Relaxed structures from a DFT study of interstitial Al at the 30° Shockley partial in Si (Fd-3m)

They can include metastable forms and reference structures, such as a clean host or a free molecule. Learned potentials proposed many of the starting structures, and made any amorphous part.

The defect in the perfect supercell (AlSi576, charge +1), relaxed in r2SCAN:
577
Lattice="20.0042 -18.8602 0 20.0042 18.8602 0 0 0 15.3993" pbc="T T T"
Si 20.007 -18.852 -0.001
Si 20.007 -16.491 0
Si 22.23 -15.71 0.001
Si 22.228 -13.352 0
Si 15.562 -13.336 0.002
Si 17.787 -12.557 0.001
Si 24.45 -12.57 0.001
Si 11.114 -10.201 0
Si 17.784 -10.201 0.001
Si 24.448 -10.212 0.001
Si 13.338 -9.419 0
Si 20.008 -9.42 0
Si 26.67 -9.429 0.001
Si 13.338 -7.063 -0.001
Si 20.006 -7.064 0
Si 26.66 -7.071 0.004
Si 8.893 -6.278 0
Si 15.561 -6.279 0
Si 22.228 -6.28 0
Si 28.879 -6.284 0.011
Si 8.892 -3.922 -0.001
Si 15.561 -3.923 -0.001
Si 22.229 -3.924 -0.001
Si 28.889 -3.924 0.001
Si 4.449 -3.138 0
Si 11.115 -3.138 -0.001
Si 17.784 -3.139 -0.001
Si 24.451 -3.137 0
Si 31.113 -3.136 0.018
Si 4.446 -0.781 0
Si 11.115 -0.782 -0.001
Si 17.785 -0.782 -0.001
Si 24.452 -0.78 -0.001
Si 37.784 -0.771 0
Si 6.669 0.004 -0.001
Si 13.338 0.002 -0.001
Si 20.008 0.002 -0.001
Si 26.674 0.007 0
Si 33.317 0.085 0.043
Si 6.667 2.36 0
Si 13.338 2.358 0
Si 20.009 2.358 -0.001
Si 26.675 2.365 0
Si 33.328 2.427 0.024
Si 8.891 3.143 0
Si 15.561 3.141 0
Si 22.23 3.146 -0.001
Si 28.896 3.154 0.001
Si 35.568 3.169 0.004
Si 8.888 5.499 0
Si 15.562 5.497 0.001
Si 22.232 5.503 0
Si 28.897 5.511 0
Si 11.112 6.279 0.001
Si 17.787 6.278 0
Si 24.453 6.291 0
Si 31.117 6.304 0.001
Si 11.105 8.635 0.002
Si 17.793 8.634 0.005
Si 24.454 8.648 0
Si 13.335 9.401 0.004
Si 20.012 9.427 0.001
Si 26.675 9.436 0
Si 13.324 11.757 0.023
Si 20.015 11.783 0.004
Si 26.676 11.793 -0.001
Si 22.235 12.577 0
Si 22.232 14.934 0.001
Si 35.598 -3.962 0.055
Si 15.597 12.505 0.06
Si 18.896 -15.706 1.925
Si 25.561 -13.356 1.925
Si 18.895 -13.349 1.925
Si 14.449 -12.556 1.928
Si 21.117 -12.566 1.925
Si 14.45 -10.2 1.926
Si 21.116 -10.209 1.925
Si 27.781 -10.216 1.926
Si 10.003 -9.419 1.925
Si 16.673 -9.418 1.926
Si 23.338 -9.425 1.926
Si 10.004 -7.062 1.924
Si 16.672 -7.062 1.925
Si 23.334 -7.068 1.926
Si 29.999 -7.077 1.927
Si 12.227 -6.279 1.924
Si 18.895 -6.279 1.925
Si 25.555 -6.282 1.929
Si 32.221 -6.291 1.939
Si 5.559 -3.924 1.925
Si 12.226 -3.922 1.924
Si 18.895 -3.923 1.924
Si 25.559 -3.925 1.925
Si 32.225 -3.933 1.934
Si 7.781 -3.137 1.924
Si 14.449 -3.138 1.924
Si 21.118 -3.139 1.924
Si 27.782 -3.137 1.928
Si 34.441 -3.135 1.938
Si 1.114 -0.779 1.925
Si 7.78 -0.78 1.924
Si 14.45 -0.782 1.924
Si 21.119 -0.783 1.924
Si 27.785 -0.779 1.925
Si 34.457 -0.77 1.921
Si 3.337 0.006 1.924
Si 10.003 0.003 1.924
Si 16.673 0.001 1.924
Si 23.341 0.004 1.924
Si 30.008 0.009 1.925
Si 36.678 0.013 1.928
Si 3.336 2.364 1.925
Si 10.002 2.359 1.925
Si 16.674 2.358 1.925
Si 23.342 2.361 1.924
Si 30.007 2.37 1.926
Si 36.677 2.372 1.926
Si 5.559 3.148 1.925
Si 12.226 3.142 1.925
Si 18.897 3.141 1.924
Si 25.563 3.149 1.925
Si 32.218 3.187 1.945
Si 12.225 5.498 1.926
Si 18.899 5.497 1.926
Si 25.564 5.506 1.924
Si 32.225 5.536 1.935
Si 7.779 6.287 1.925
Si 14.45 6.278 1.926
Si 21.12 6.286 1.925
Si 27.785 6.295 1.925
Si 14.453 8.634 1.933
Si 21.123 8.643 1.926
Si 27.787 8.652 1.924
Si 9.999 9.427 1.927
Si 16.683 9.395 1.939
Si 23.343 9.433 1.925
Si 23.344 11.79 1.926
Si 18.915 12.576 1.932
Si 25.565 12.579 1.924
Si 18.901 14.936 1.93
Si 21.123 15.723 1.925
Si 16.715 11.742 1.99
Si 20.008 -18.852 3.85
Si 20.006 -16.494 3.85
Si 22.229 -15.71 3.85
Si 22.228 -13.353 3.85
Si 15.56 -13.347 3.85
Si 17.783 -12.564 3.85
Si 24.451 -12.569 3.85
Si 17.783 -10.207 3.85
Si 24.449 -10.212 3.85
Si 20.005 -9.423 3.85
Si 13.337 -7.062 3.85
Si 26.67 -7.07 3.85
Si 8.893 -6.276 3.848
Si 15.56 -6.278 3.85
Si 8.892 -3.921 3.849
Si 15.561 -3.922 3.849
Si 22.228 -3.925 3.85
Si 4.449 -3.137 3.85
Si 11.115 -3.137 3.849
Si 17.784 -3.139 3.849
Si 24.45 -3.138 3.85
Si 4.447 -0.78 3.849
Si 11.115 -0.781 3.849
Si 17.785 -0.783 3.849
Si 24.452 -0.781 3.849
Si 31.12 -0.779 3.849
Si 6.67 0.005 3.849
Si 13.338 0.002 3.849
Si 20.008 0 3.849
Si 26.674 0.006 3.85
Si 33.341 0.01 3.849
Si 6.669 2.362 3.85
Si 13.338 2.358 3.85
Si 20.009 2.355 3.848
Si 33.342 2.371 3.849
Si 8.892 3.146 3.85
Si 15.561 3.14 3.85
Si 22.23 3.145 3.849
Si 8.891 5.502 3.85
Si 22.232 5.502 3.849
Si 11.114 6.285 3.85
Si 24.453 6.291 3.849
Si 24.455 8.648 3.849
Si 26.675 9.437 3.849
Si 26.677 11.794 3.849
Si 11.112 -10.197 3.853
Si 13.337 -9.418 3.851
Si 26.672 -9.427 3.85
Si 20.004 -7.066 3.85
Si 22.225 -6.282 3.851
Si 28.892 -6.284 3.852
Si 28.894 -3.926 3.85
Si 35.57 -3.925 3.853
Si 31.114 -3.137 3.855
Si 37.789 -0.777 3.851
Si 26.674 2.364 3.85
Si 28.895 3.151 3.851
Si 35.564 3.155 3.851
Si 15.563 5.496 3.852
Si 28.896 5.51 3.85
Si 17.789 6.272 3.855
Si 31.114 6.31 3.857
Si 11.114 8.642 3.851
Si 17.795 8.626 3.861
Si 13.337 9.425 3.852
Si 20.011 9.429 3.851
Si 13.34 11.782 3.855
Si 20.02 11.788 3.856
Si 15.559 12.576 3.861
Si 22.239 12.578 3.852
Si 22.232 14.935 3.851
Si 17.785 15.726 3.85
Si 18.895 -15.708 5.774
Si 18.894 -13.351 5.774
Si 25.561 -13.355 5.774
Si 14.448 -12.562 5.774
Si 21.117 -12.567 5.774
Si 14.449 -10.205 5.774
Si 21.116 -10.21 5.774
Si 27.783 -10.214 5.774
Si 10 -9.411 5.774
Si 16.671 -9.422 5.774
Si 23.339 -9.425 5.774
Si 10.002 -7.057 5.774
Si 16.67 -7.065 5.774
Si 23.337 -7.068 5.774
Si 30.006 -7.072 5.774
Si 12.226 -6.277 5.774
Si 18.893 -6.281 5.774
Si 25.56 -6.282 5.774
Si 32.228 -6.285 5.774
Si 5.56 -3.924 5.774
Si 12.226 -3.921 5.774
Si 18.894 -3.924 5.774
Si 25.561 -3.925 5.774
Si 32.231 -3.927 5.774
Si 7.782 -3.136 5.774
Si 14.449 -3.138 5.774
Si 21.117 -3.14 5.774
Si 27.783 -3.138 5.774
Si 34.451 -3.135 5.774
Si 1.114 -0.779 5.774
Si 7.78 -0.78 5.774
Si 14.45 -0.782 5.774
Si 21.119 -0.783 5.774
Si 27.786 -0.78 5.774
Si 34.455 -0.776 5.774
Si 3.337 0.006 5.774
Si 10.004 0.004 5.774
Si 16.673 0.001 5.774
Si 23.341 0.004 5.774
Si 30.007 0.007 5.774
Si 36.676 0.01 5.774
Si 3.336 2.364 5.774
Si 10.003 2.36 5.774
Si 16.674 2.356 5.774
Si 23.341 2.361 5.774
Si 30.008 2.365 5.774
Si 36.676 2.368 5.774
Si 5.558 3.148 5.774
Si 12.226 3.144 5.774
Si 18.899 3.134 5.774
Si 25.562 3.149 5.774
Si 32.23 3.154 5.774
Si 12.226 5.5 5.774
Si 18.904 5.487 5.774
Si 25.563 5.506 5.774
Si 32.23 5.513 5.774
Si 7.78 6.289 5.774
Si 14.45 6.282 5.774
Si 21.121 6.286 5.774
Si 27.784 6.294 5.774
Si 14.452 8.639 5.774
Si 21.124 8.644 5.774
Si 27.786 8.652 5.774
Si 10.002 9.431 5.774
Si 16.674 9.426 5.774
Si 23.345 9.433 5.774
Si 16.678 11.785 5.774
Si 23.35 11.79 5.774
Si 18.899 12.578 5.774
Si 25.569 12.58 5.774
Si 18.898 14.935 5.774
Si 21.12 15.724 5.774
Si 20.008 -18.852 7.699
Si 20.006 -16.494 7.699
Si 22.229 -15.71 7.699
Si 22.228 -13.353 7.699
Si 15.56 -13.347 7.698
Si 17.783 -12.564 7.699
Si 24.451 -12.569 7.699
Si 11.112 -10.197 7.695
Si 17.783 -10.207 7.699
Si 24.449 -10.212 7.699
Si 13.337 -9.418 7.698
Si 20.005 -9.423 7.699
Si 26.672 -9.427 7.698
Si 13.337 -7.062 7.699
Si 20.003 -7.066 7.698
Si 26.67 -7.07 7.698
Si 8.893 -6.276 7.7
Si 15.56 -6.278 7.699
Si 22.225 -6.282 7.698
Si 28.892 -6.284 7.697
Si 8.892 -3.921 7.7
Si 15.561 -3.922 7.699
Si 22.228 -3.925 7.699
Si 28.893 -3.926 7.698
Si 35.57 -3.925 7.695
Si 4.449 -3.137 7.699
Si 11.115 -3.137 7.699
Si 17.784 -3.139 7.699
Si 24.45 -3.138 7.698
Si 31.114 -3.137 7.694
Si 4.447 -0.78 7.699
Si 11.115 -0.781 7.699
Si 17.785 -0.783 7.699
Si 24.452 -0.781 7.699
Si 31.12 -0.779 7.699
Si 37.789 -0.777 7.698
Si 6.67 0.005 7.699
Si 13.338 0.002 7.699
Si 20.008 0 7.7
Si 26.674 0.006 7.698
Si 33.341 0.01 7.699
Si 6.669 2.362 7.699
Si 13.338 2.358 7.699
Si 20.009 2.355 7.7
Si 26.674 2.364 7.698
Si 33.342 2.371 7.699
Si 8.892 3.146 7.699
Si 15.561 3.14 7.699
Si 22.23 3.145 7.699
Si 28.895 3.152 7.698
Si 35.564 3.155 7.698
Si 8.891 5.502 7.699
Si 15.563 5.496 7.697
Si 22.232 5.502 7.699
Si 28.896 5.51 7.698
Si 11.114 6.285 7.698
Si 17.789 6.272 7.693
Si 24.453 6.291 7.7
Si 31.114 6.31 7.691
Si 11.114 8.642 7.697
Si 17.795 8.626 7.687
Si 24.455 8.648 7.699
Si 13.337 9.425 7.696
Si 20.011 9.429 7.697
Si 26.675 9.437 7.699
Si 13.34 11.782 7.693
Si 20.02 11.788 7.692
Si 26.677 11.794 7.7
Si 15.559 12.576 7.687
Si 22.239 12.578 7.696
Si 22.232 14.935 7.697
Si 17.785 15.726 7.698
Si 18.896 -15.706 9.623
Si 25.561 -13.356 9.623
Si 18.895 -13.349 9.623
Si 14.449 -12.556 9.621
Si 21.117 -12.566 9.623
Si 14.45 -10.2 9.622
Si 21.116 -10.209 9.623
Si 27.781 -10.216 9.623
Si 10.003 -9.419 9.623
Si 16.673 -9.418 9.623
Si 23.338 -9.425 9.623
Si 10.004 -7.062 9.624
Si 16.672 -7.062 9.623
Si 23.334 -7.068 9.622
Si 29.999 -7.077 9.621
Si 12.227 -6.279 9.624
Si 18.895 -6.279 9.624
Si 25.555 -6.282 9.62
Si 32.221 -6.291 9.61
Si 5.559 -3.924 9.623
Si 12.226 -3.922 9.624
Si 18.895 -3.923 9.624
Si 25.559 -3.925 9.623
Si 32.225 -3.933 9.614
Si 7.781 -3.137 9.624
Si 14.449 -3.138 9.624
Si 21.118 -3.139 9.624
Si 27.782 -3.137 9.621
Si 34.441 -3.135 9.611
Si 1.114 -0.779 9.623
Si 7.78 -0.78 9.624
Si 14.45 -0.782 9.624
Si 21.119 -0.783 9.624
Si 27.785 -0.779 9.624
Si 34.457 -0.77 9.627
Si 3.337 0.006 9.624
Si 10.003 0.003 9.624
Si 16.673 0.001 9.624
Si 23.341 0.004 9.624
Si 30.008 0.009 9.623
Si 36.678 0.013 9.621
Si 3.336 2.364 9.623
Si 10.002 2.359 9.623
Si 16.674 2.358 9.624
Si 23.342 2.361 9.624
Si 30.007 2.37 9.623
Si 36.677 2.372 9.623
Si 5.559 3.147 9.623
Si 12.226 3.142 9.623
Si 18.897 3.141 9.624
Si 25.563 3.149 9.624
Si 32.218 3.187 9.604
Si 12.225 5.498 9.622
Si 18.899 5.497 9.622
Si 25.564 5.506 9.624
Si 32.225 5.536 9.614
Si 7.779 6.287 9.623
Si 14.45 6.278 9.622
Si 21.12 6.286 9.623
Si 27.785 6.295 9.623
Si 14.452 8.634 9.615
Si 21.123 8.643 9.622
Si 27.787 8.652 9.624
Si 9.999 9.427 9.621
Si 16.683 9.395 9.609
Si 23.343 9.433 9.624
Si 16.715 11.742 9.558
Si 23.344 11.79 9.623
Si 18.915 12.576 9.617
Si 25.565 12.579 9.624
Si 18.901 14.936 9.618
Si 21.123 15.723 9.623
Si 20.007 -18.852 11.549
Si 20.007 -16.491 11.548
Si 22.23 -15.71 11.548
Si 22.228 -13.352 11.548
Si 15.562 -13.336 11.546
Si 17.787 -12.556 11.547
Si 24.45 -12.57 11.548
Si 11.114 -10.201 11.549
Si 17.784 -10.201 11.548
Si 24.448 -10.212 11.548
Si 13.338 -9.419 11.549
Si 20.008 -9.42 11.548
Si 26.67 -9.429 11.547
Si 13.338 -7.063 11.549
Si 20.006 -7.064 11.549
Si 26.66 -7.071 11.544
Si 8.893 -6.278 11.549
Si 15.561 -6.279 11.549
Si 22.228 -6.28 11.549
Si 28.879 -6.284 11.537
Si 35.598 -3.962 11.493
Si 8.892 -3.922 11.549
Si 15.561 -3.923 11.549
Si 22.229 -3.924 11.549
Si 28.889 -3.924 11.548
Si 4.449 -3.138 11.549
Si 11.115 -3.138 11.549
Si 17.784 -3.139 11.549
Si 24.451 -3.137 11.549
Si 31.113 -3.136 11.531
Si 4.446 -0.781 11.549
Si 11.115 -0.782 11.549
Si 17.785 -0.782 11.549
Si 24.452 -0.78 11.549
Si 37.784 -0.771 11.548
Si 6.669 0.004 11.549
Si 13.338 0.002 11.549
Si 20.008 0.002 11.549
Si 26.674 0.007 11.548
Si 33.317 0.086 11.506
Si 6.667 2.36 11.549
Si 13.338 2.358 11.549
Si 20.009 2.358 11.549
Si 26.675 2.365 11.549
Si 33.328 2.427 11.524
Si 8.891 3.143 11.549
Si 15.561 3.141 11.549
Si 22.23 3.146 11.549
Si 28.896 3.154 11.548
Si 35.568 3.169 11.544
Si 8.888 5.499 11.548
Si 15.562 5.497 11.548
Si 22.232 5.503 11.549
Si 28.897 5.511 11.549
Si 11.112 6.279 11.548
Si 17.786 6.278 11.548
Si 24.453 6.291 11.549
Si 31.117 6.304 11.547
Si 11.105 8.635 11.546
Si 17.793 8.634 11.543
Si 24.454 8.648 11.549
Si 13.335 9.401 11.544
Si 20.012 9.427 11.548
Si 26.675 9.436 11.549
Si 13.324 11.757 11.525
Si 20.015 11.783 11.544
Si 26.676 11.793 11.549
Si 15.597 12.505 11.488
Si 22.235 12.577 11.548
Si 22.232 14.934 11.547
Si 31.121 -0.771 11.552
Si 17.803 15.724 11.552
Si 18.919 -15.674 13.474
Si 25.554 -13.362 13.474
Si 18.907 -13.325 13.474
Si 14.45 -12.559 13.474
Si 21.128 -12.553 13.474
Si 14.45 -10.203 13.474
Si 21.122 -10.2 13.474
Si 27.767 -10.231 13.474
Si 10.003 -9.418 13.474
Si 16.673 -9.419 13.474
Si 23.344 -9.42 13.474
Si 10.004 -7.062 13.474
Si 16.672 -7.063 13.474
Si 23.339 -7.064 13.474
Si 29.925 -7.117 13.474
Si 32.157 -6.355 13.474
Si 12.227 -6.279 13.474
Si 18.895 -6.28 13.474
Si 25.561 -6.28 13.474
Si 34.452 -5.171 13.474
Si 32.166 -3.962 13.474
Si 5.559 -3.924 13.474
Si 12.226 -3.922 13.474
Si 18.895 -3.923 13.474
Si 25.562 -3.923 13.474
Si 7.781 -3.138 13.474
Si 14.45 -3.138 13.474
Si 21.118 -3.139 13.474
Si 27.784 -3.135 13.474
Al 34.454 -2.803 13.474
Si 1.112 -0.781 13.474
Si 7.78 -0.781 13.474
Si 14.45 -0.782 13.474
Si 21.119 -0.782 13.474
Si 27.785 -0.777 13.474
Si 34.454 -0.45 13.474
Si 3.335 0.004 13.474
Si 10.003 0.003 13.474
Si 16.673 0.002 13.474
Si 23.341 0.005 13.474
Si 30.005 0.013 13.474
Si 36.726 0.085 13.474
Si 3.332 2.361 13.474
Si 10.002 2.359 13.474
Si 16.673 2.358 13.474
Si 23.342 2.362 13.474
Si 30.008 2.372 13.474
Si 36.705 2.426 13.474
Si 5.555 3.143 13.474
Si 12.226 3.141 13.474
Si 18.897 3.141 13.474
Si 25.563 3.149 13.474
Si 32.225 3.169 13.474
Si 12.224 5.498 13.474
Si 18.899 5.497 13.474
Si 25.564 5.506 13.474
Si 32.228 5.524 13.474
Si 7.772 6.276 13.474
Si 14.449 6.275 13.474
Si 21.12 6.287 13.474
Si 27.785 6.295 13.474
Si 14.45 8.631 13.474
Si 21.122 8.644 13.474
Si 27.786 8.652 13.474
Si 9.984 9.397 13.474
Si 16.678 9.4 13.474
Si 23.343 9.433 13.474
Si 16.701 11.757 13.474
Si 23.344 11.79 13.474
Si 18.914 12.569 13.474
Si 25.565 12.579 13.474
Si 18.907 14.927 13.474
Si 21.126 15.722 13.474
Si 31.121 -0.771 15.395
Si 17.803 15.724 15.395
